Relaxed structures from a DFT study of Sb on Si's site at the perfect screw dislocation in Si (Fd-3m)

They can include metastable forms and reference structures, such as a clean host or a free molecule. Learned potentials proposed many of the starting structures, and made any amorphous part.

The defect in the dipole's cell (SbSi575, net moment 0.8 μB), relaxed in r2SCAN:
576
Lattice="20.3435 -18.8596 1.9249 19.8426 18.8596 -1.9245 0 0 15.3992" pbc="T T T"
Si 28.891 9.817 -0.951
Si 13.29 8.964 -0.691
Si 26.656 9.078 -0.731
Si 13.281 6.608 -0.626
Si 15.511 9.767 -0.552
Si 24.415 13.01 -0.572
Si 17.765 5.875 -0.461
Si 24.438 5.928 -0.53
Si 19.978 9.038 -0.492
Si 22.198 9.844 -0.534
Si 15.515 12.124 -0.521
Si 22.194 12.202 -0.482
Si 19.984 6.682 -0.45
Si 17.732 12.93 -0.443
Si 17.791 3.522 -0.321
Si 17.712 15.285 -0.311
Si 19.921 16.104 -0.289
Si 13.568 -0.451 0.048
Si 15.733 0.365 -0.03
Si 39.061 0.385 0.016
Si 19.852 18.456 -0.039
Si 5.596 0.444 0.083
Si 28.786 0.533 0.288
Si 24.602 -3.515 0.367
Si 13.502 -2.81 0.359
Si 5.484 2.788 0.36
Si 34.523 3.47 0.399
Si 26.809 -2.694 0.467
Si 32.303 2.648 0.524
Si 11.317 -3.699 0.645
Si 7.716 3.511 0.607
Si 11.305 -6.018 0.721
Si 7.71 5.885 0.7
Si 29.139 -6.678 0.816
Si 30.015 6.673 0.853
Si 30.021 9.031 0.926
Si 9.055 -6.684 1.046
Si 9.925 6.653 1.047
Si 9.927 9.018 0.964
Si 31.448 -3.606 1.114
Si 31.37 -5.96 1.165
Si 27.747 3.694 1.243
Si 27.761 6.012 1.172
Si 12.165 9.756 1.191
Si 25.547 9.851 1.243
Si 12.203 2.68 1.349
Si 14.412 5.844 1.345
Si 25.547 12.215 1.303
Si 6.765 -2.662 1.379
Si 16.635 6.643 1.439
Si 23.324 6.708 1.406
Si 16.632 8.999 1.39
Si 23.321 9.065 1.374
Si 18.852 9.804 1.433
Si 14.396 12.904 1.395
Si 4.548 -3.486 1.502
Si 33.626 -2.805 1.52
Si 25.564 2.798 1.529
Si 14.425 3.486 1.492
Si 21.105 5.903 1.483
Si 18.846 12.159 1.477
Si 21.063 12.967 1.466
Si 10.284 -0.547 1.603
Si 18.915 2.735 1.637
Si 21.126 3.547 1.615
Si 21.035 15.321 1.607
Si 33.468 -0.463 1.814
Si 25.492 0.438 1.838
Si 23.328 -0.381 1.912
Si 2.198 0.417 1.91
Si 12.403 0.356 1.882
Si 18.985 0.385 1.902
Si 35.698 0.356 1.919
Si 16.779 -0.431 1.953
Si 6.675 -0.337 2.03
Si 19.155 -16.123 2.187
Si 21.366 -15.307 2.206
Si 21.267 -3.542 2.2
Si 16.827 -2.784 2.183
Si 23.475 -2.723 2.241
Si 21.343 -12.953 2.334
Si 19.082 -6.702 2.335
Si 21.3 -5.896 2.342
Si 14.616 -3.588 2.289
Si 35.652 2.702 2.274
Si 4.359 3.577 2.286
Si 16.878 -12.221 2.378
Si 23.561 -12.152 2.407
Si 16.871 -9.863 2.426
Si 23.555 -9.796 2.435
Si 19.092 -9.058 2.38
Si 14.629 -5.943 2.42
Si 14.655 -13.026 2.471
Si 25.765 -6.645 2.499
Si 27.85 -3.549 2.51
Si 10.154 -2.771 2.512
Si 12.412 -9.088 2.626
Si 25.775 -8.997 2.57
Si 12.415 -6.74 2.632
Si 31.154 3.483 2.569
Si 28.006 -5.9 2.682
Si 8.812 2.87 2.654
Si 31.151 5.849 2.704
Si 28.778 0.588 2.818
Si 8.709 0.564 2.932
Si 28.893 9.83 2.905
Si 7.936 -5.865 3.037
Si 11.06 5.851 3.041
Si 32.525 -6.752 3.107
Si 28.897 2.891 3.089
Si 26.663 9.075 3.147
Si 7.947 -3.496 3.156
Sb 30.246 -2.755 3.22
Si 11.06 3.485 3.182
Si 13.286 6.633 3.229
Si 26.662 6.718 3.161
Si 13.284 8.995 3.166
Si 24.439 5.933 3.329
Si 15.511 9.776 3.3
Si 22.196 9.837 3.314
Si 15.51 12.131 3.334
Si 24.412 13 3.266
Si 34.73 -3.603 3.449
Si 17.759 5.867 3.387
Si 19.979 6.676 3.397
Si 19.975 9.032 3.356
Si 22.192 12.195 3.364
Si 17.727 12.938 3.41
Si 3.4 -2.717 3.484
Si 15.564 2.698 3.473
Si 17.78 3.511 3.524
Si 24.454 3.578 3.454
Si 17.704 15.293 3.545
Si 36.939 -2.787 3.554
Si 22.244 2.767 3.561
Si 19.914 16.108 3.566
Si 26.757 -0.338 3.713
Si 3.242 -0.377 3.825
Si 36.876 -0.434 3.792
Si 15.604 0.356 3.828
Si 22.288 0.417 3.828
Si 39.083 0.385 3.84
Si 19.833 18.457 3.835
Si 13.378 -0.458 3.93
Si 20.098 -0.403 3.855
Si 5.406 0.439 3.901
Si 32.533 0.384 3.875
Si 22.493 -16.093 4.104
Si 18.028 -15.347 4.145
Si 17.946 -3.57 4.122
Si 20.156 -2.755 4.098
Si 24.608 -3.491 4.234
Si 13.488 -2.802 4.208
Si 5.47 2.797 4.211
Si 18.003 -12.99 4.281
Si 24.686 -12.929 4.334
Si 20.223 -12.182 4.269
Si 20.215 -9.824 4.307
Si 22.438 -9.02 4.347
Si 15.751 -6.726 4.333
Si 22.431 -6.661 4.293
Si 17.969 -5.924 4.254
Si 30.373 -0.351 4.253
Si 34.528 3.499 4.263
Si 13.538 -12.241 4.441
Si 15.754 -9.083 4.367
Si 24.653 -5.853 4.386
Si 26.822 -2.665 4.356
Si 32.306 2.704 4.411
Si 26.91 -12.149 4.504
Si 13.536 -9.887 4.505
Si 26.909 -9.793 4.513
Si 11.257 -3.524 4.459
Si 7.656 3.687 4.494
Si 11.264 -5.899 4.557
Si 7.669 6.006 4.566
Si 29.145 -6.68 4.686
Si 30.019 6.654 4.696
Si 29.141 -9.042 4.758
Si 9.932 9.028 4.817
Si 30.018 9.017 4.77
Si 9.05 -6.666 4.904
Si 9.922 6.669 4.892
Si 31.409 -6.053 5.027
Si 27.802 5.891 5.041
Si 27.807 3.518 5.14
Si 12.165 9.765 5.071
Si 25.533 9.873 5.09
Si 6.774 -2.694 5.199
Si 12.213 2.65 5.226
Si 14.411 5.831 5.193
Si 16.633 8.997 5.238
Si 23.316 9.066 5.225
Si 25.533 12.227 5.156
Si 31.523 -3.75 5.251
Si 4.554 -3.503 5.34
Si 14.433 3.469 5.345
Si 21.098 5.906 5.331
Si 16.634 6.638 5.289
Si 23.316 6.709 5.257
Si 18.855 9.803 5.281
Si 18.851 12.16 5.324
Si 14.397 12.907 5.257
Si 21.07 12.971 5.314
Si 33.669 -2.803 5.404
Si 25.578 2.788 5.381
Si 8.689 0.534 5.452
Si 18.907 2.736 5.482
Si 21.118 3.551 5.461
Si 21.046 15.328 5.452
Si 6.571 -0.37 5.734
Si 33.674 -0.445 5.716
Si 18.966 0.384 5.727
Si 25.683 0.443 5.662
Si 16.776 -0.435 5.755
Si 23.457 -0.374 5.757
Si 2.197 0.416 5.809
Si 35.84 0.366 5.78
Si 12.299 0.325 5.876
Si 19.163 -16.125 6.032
Si 16.82 -2.785 6.023
Si 21.375 -15.314 6.051
Si 14.611 -3.594 6.134
Si 21.277 -3.531 6.058
Si 23.489 -2.716 6.109
Si 35.677 2.705 6.119
Si 4.356 3.576 6.142
Si 21.351 -12.958 6.182
Si 16.884 -12.208 6.231
Si 19.097 -9.049 6.233
Si 19.088 -6.694 6.189
Si 21.307 -5.887 6.196
Si 14.662 -13.006 6.332
Si 23.57 -12.154 6.257
Si 16.876 -9.852 6.278
Si 23.563 -9.797 6.285
Si 25.782 -6.652 6.348
Si 14.628 -5.948 6.261
Si 12.406 -9.088 6.449
Si 25.79 -9.015 6.415
Si 12.405 -6.731 6.434
Si 28.007 -3.504 6.384
Si 8.82 2.757 6.36
Si 28.007 -5.868 6.539
Si 10.162 -2.881 6.505
Si 31.127 3.489 6.452
Si 31.135 5.857 6.565
Si 30.376 -0.554 6.732
Si 28.891 9.817 6.748
Si 10.265 -0.575 6.781
Si 7.919 -5.861 6.895
Si 11.043 5.847 6.883
Si 32.519 -6.742 7.017
Si 7.916 -3.496 7.034
Si 30.247 -2.869 6.965
Si 11.028 3.479 7.003
Si 26.652 6.729 6.964
Si 13.292 8.959 7.012
Si 26.656 9.077 6.97
Si 28.916 2.763 7.085
Si 13.282 6.605 7.074
Si 15.511 9.767 7.149
Si 24.416 13.01 7.127
Si 17.766 5.874 7.238
Si 24.439 5.927 7.17
Si 19.984 6.681 7.25
Si 19.978 9.037 7.208
Si 22.199 9.844 7.166
Si 15.516 12.124 7.184
Si 22.194 12.202 7.217
Si 34.749 -3.599 7.33
Si 3.419 -2.719 7.325
Si 15.581 2.705 7.331
Si 24.449 3.572 7.3
Si 17.733 12.93 7.259
Si 36.949 -2.783 7.425
Si 22.237 2.767 7.401
Si 17.791 3.521 7.378
Si 17.721 15.285 7.397
Si 19.927 16.105 7.414
Si 32.419 0.336 7.593
Si 22.283 0.414 7.632
Si 13.568 -0.452 7.748
Si 3.372 -0.376 7.682
Si 20.077 -0.403 7.682
Si 26.666 -0.371 7.705
Si 36.881 -0.433 7.694
Si 15.733 0.364 7.669
Si 39.068 0.388 7.715
Si 19.855 18.457 7.661
Si 5.596 0.444 7.782
Si 20.146 -2.753 7.945
Si 22.487 -16.09 7.965
Si 18.043 -15.336 7.991
Si 17.935 -3.565 7.97
Si 28.774 0.548 8.017
Si 18.012 -12.983 8.129
Si 20.23 -12.178 8.115
Si 22.433 -6.663 8.142
Si 17.961 -5.921 8.104
Si 24.64 -3.506 8.082
Si 13.5 -2.81 8.058
Si 5.484 2.788 8.059
Si 34.528 3.476 8.101
Si 24.688 -12.928 8.194
Si 20.22 -9.823 8.155
Si 15.749 -9.08 8.218
Si 22.441 -9.019 8.194
Si 15.742 -6.724 8.184
Si 24.656 -5.864 8.233
Si 26.863 -2.697 8.22
Si 32.309 2.659 8.232
Si 13.525 -12.226 8.296
Si 11.316 -3.7 8.344
Si 7.716 3.51 8.307
Si 26.904 -12.128 8.401
Si 13.521 -9.863 8.354
Si 26.908 -9.777 8.39
Si 11.305 -6.019 8.42
Si 7.71 5.885 8.399
Si 29.149 -6.669 8.53
Si 29.145 -9.034 8.611
Si 30.014 6.674 8.555
Si 30.021 9.032 8.626
Si 9.054 -6.684 8.745
Si 9.925 6.652 8.746
Si 9.928 9.016 8.663
Si 31.364 -5.903 8.883
Si 27.762 6.008 8.876
Si 12.164 9.758 8.888
Si 25.547 9.851 8.942
Si 31.365 -3.525 8.991
Si 12.203 2.679 9.049
Si 27.751 3.69 8.952
Si 14.413 5.84 9.044
Si 25.547 12.215 9.003
Si 6.765 -2.662 9.078
Si 16.635 6.642 9.138
Si 23.324 6.708 9.105
Si 16.633 8.997 9.089
Si 23.321 9.065 9.074
Si 18.853 9.803 9.132
Si 14.389 12.908 9.094
Si 4.548 -3.486 9.201
Si 33.598 -2.802 9.237
Si 25.566 2.795 9.229
Si 14.425 3.484 9.191
Si 21.105 5.903 9.182
Si 18.848 12.158 9.177
Si 21.064 12.967 9.166
Si 10.283 -0.548 9.302
Si 18.914 2.735 9.336
Si 21.126 3.547 9.314
Si 21.04 15.321 9.308
Si 33.492 -0.46 9.532
Si 25.496 0.435 9.538
Si 23.331 -0.382 9.613
Si 2.2 0.418 9.61
Si 12.402 0.355 9.582
Si 18.985 0.386 9.601
Si 35.712 0.361 9.622
Si 16.778 -0.431 9.652
Si 6.674 -0.338 9.729
Si 19.159 -16.12 9.888
Si 21.369 -15.304 9.905
Si 21.273 -3.541 9.899
Si 16.824 -2.783 9.882
Si 23.483 -2.724 9.942
Si 21.346 -12.949 10.034
Si 19.084 -6.701 10.035
Si 21.302 -5.894 10.042
Si 14.614 -3.588 9.989
Si 35.657 2.705 9.976
Si 4.359 3.577 9.985
Si 16.881 -12.218 10.078
Si 23.565 -12.146 10.106
Si 16.872 -9.86 10.126
Si 23.563 -9.789 10.135
Si 19.094 -9.057 10.08
Si 14.628 -5.943 10.12
Si 14.658 -13.021 10.172
Si 25.788 -6.628 10.202
Si 10.153 -2.771 10.212
Si 12.412 -9.088 10.327
Si 25.783 -8.983 10.27
Si 12.414 -6.74 10.332
Si 28.041 -3.494 10.263
Si 31.155 3.487 10.272
Si 28.025 -5.862 10.39
Si 8.812 2.869 10.353
Si 31.151 5.851 10.405
Si 28.795 0.568 10.525
Si 8.709 0.563 10.631
Si 28.893 9.831 10.605
Si 7.936 -5.865 10.737
Si 11.059 5.85 10.739
Si 32.517 -6.751 10.803
Si 28.906 2.874 10.793
Si 26.663 9.075 10.847
Si 7.946 -3.496 10.855
Si 30.247 -2.767 10.921
Si 11.06 3.483 10.882
Si 13.286 6.628 10.926
Si 26.661 6.718 10.861
Si 13.286 8.988 10.858
Si 24.439 5.933 11.028
Si 15.511 9.774 10.997
Si 22.196 9.837 11.014
Si 15.509 12.13 11.028
Si 24.413 13 10.966
Si 17.759 5.867 11.086
Si 19.979 6.675 11.096
Si 19.976 9.031 11.055
Si 22.193 12.194 11.064
Si 17.726 12.937 11.108
Si 34.727 -3.597 11.151
Si 3.403 -2.717 11.184
Si 15.563 2.698 11.173
Si 17.78 3.511 11.224
Si 24.453 3.579 11.152
Si 17.709 15.293 11.24
Si 36.937 -2.787 11.256
Si 22.244 2.768 11.259
Si 19.916 16.107 11.265
Si 26.761 -0.338 11.413
Si 3.242 -0.377 11.525
Si 36.883 -0.434 11.494
Si 15.603 0.356 11.528
Si 22.287 0.418 11.525
Si 39.087 0.385 11.541
Si 19.834 18.457 11.536
Si 13.378 -0.458 11.63
Si 20.097 -0.403 11.554
Si 5.406 0.439 11.601
Si 32.501 0.357 11.569
Si 22.494 -16.092 11.804
Si 18.031 -15.344 11.846
Si 17.943 -3.57 11.82
Si 20.152 -2.755 11.793
Si 30.379 -0.547 11.836
Si 24.628 -3.491 11.926
Si 13.487 -2.802 11.908
Si 5.47 2.797 11.911
Si 18.005 -12.988 11.981
Si 24.686 -12.93 12.034
Si 20.225 -12.18 11.969
Si 20.217 -9.823 12.007
Si 22.439 -9.018 12.045
Si 15.751 -6.726 12.032
Si 22.432 -6.66 11.991
Si 17.968 -5.924 11.953
Si 26.846 -2.669 12.036
Si 34.519 3.488 11.961
Si 13.538 -12.24 12.142
Si 15.754 -9.083 12.066
Si 24.654 -5.853 12.082
Si 32.298 2.682 12.105
Si 26.909 -12.15 12.203
Si 13.536 -9.887 12.205
Si 26.909 -9.795 12.211
Si 11.256 -3.524 12.159
Si 7.655 3.685 12.193
Si 11.264 -5.899 12.257
Si 7.669 6.004 12.265
Si 29.149 -6.689 12.377
Si 30.019 6.655 12.396
Si 29.139 -9.047 12.457
Si 9.93 9.023 12.513
Si 30.019 9.018 12.47
Si 9.05 -6.666 12.604
Si 9.921 6.665 12.591
Si 31.401 -6.027 12.71
Si 27.803 5.89 12.739
Si 31.426 -3.707 12.766
Si 27.808 3.516 12.835
Si 12.165 9.758 12.759
Si 25.532 9.875 12.79
Si 6.775 -2.694 12.9
Si 12.213 2.651 12.926
Si 14.411 5.832 12.892
Si 16.632 8.997 12.937
Si 23.315 9.066 12.925
Si 25.533 12.228 12.856
Si 4.556 -3.502 13.04
Si 14.433 3.47 13.045
Si 21.098 5.906 13.031
Si 16.634 6.638 12.989
Si 23.315 6.71 12.957
Si 18.854 9.803 12.98
Si 18.851 12.16 13.022
Si 14.394 12.903 12.95
Si 21.07 12.971 13.013
Si 33.609 -2.816 13.078
Si 25.577 2.791 13.079
Si 8.69 0.534 13.152
Si 18.906 2.736 13.182
Si 21.117 3.552 13.16
Si 21.046 15.327 13.152
Si 33.667 -0.459 13.399
Si 6.571 -0.37 13.434
Si 18.965 0.385 13.426
Si 25.679 0.448 13.354
Si 16.776 -0.434 13.455
Si 23.455 -0.372 13.454
Si 2.197 0.415 13.51
Si 35.831 0.36 13.475
Si 12.299 0.325 13.576
Si 19.164 -16.125 13.732
Si 21.271 -3.533 13.749
Si 16.82 -2.785 13.722
Si 21.376 -15.314 13.751
Si 14.611 -3.593 13.833
Si 23.482 -2.716 13.788
Si 35.673 2.7 13.816
Si 4.356 3.575 13.841
Si 21.35 -12.958 13.882
Si 16.881 -12.212 13.93
Si 19.094 -9.052 13.931
Si 19.085 -6.696 13.887
Si 21.304 -5.889 13.891
Si 14.659 -13.014 14.032
Si 23.569 -12.155 13.956
Si 16.874 -9.855 13.978
Si 23.561 -9.8 13.984
Si 25.777 -6.658 14.043
Si 14.628 -5.948 13.961
Si 12.406 -9.088 14.149
Si 25.788 -9.02 14.113
Si 12.406 -6.73 14.134
Si 27.996 -3.513 14.069
Si 8.82 2.757 14.06
Si 31.124 3.483 14.145
Si 28.002 -5.876 14.225
Si 10.163 -2.881 14.205
Si 31.134 5.853 14.262
Si 30.364 -0.572 14.358
Si 10.265 -0.575 14.481
Si 7.919 -5.86 14.595
Si 30.246 -2.882 14.58
Si 11.043 5.847 14.583
Si 32.52 -6.752 14.682
Si 7.917 -3.495 14.735
Si 11.029 3.479 14.704
Si 26.651 6.731 14.661
Si 28.915 2.759 14.78
Si 34.737 -3.602 14.991
Si 3.419 -2.719 15.026
Si 15.581 2.706 15.032
Si 24.448 3.573 14.998
Si 36.94 -2.786 15.11
Si 22.236 2.768 15.1
Si 32.396 0.323 15.266
Si 22.282 0.415 15.33
Si 3.373 -0.376 15.383
Si 20.076 -0.403 15.381
Si 26.659 -0.358 15.4
Si 36.872 -0.437 15.389
Si 20.146 -2.754 15.641
Si 22.487 -16.091 15.665
Si 18.039 -15.34 15.69
Si 17.936 -3.565 15.668
Si 18.01 -12.986 15.828
Si 20.227 -12.181 15.814
Si 22.425 -6.669 15.839
Si 17.961 -5.921 15.803
Si 24.686 -12.93 15.893
Si 20.217 -9.826 15.854
Si 15.749 -9.082 15.918
Si 22.437 -9.024 15.893
Si 15.742 -6.724 15.883
Si 24.646 -5.872 15.925
Si 13.524 -12.229 15.994
Si 26.903 -12.132 16.101
Si 13.521 -9.865 16.053
Si 26.905 -9.782 16.088
Si 29.142 -9.042 16.309
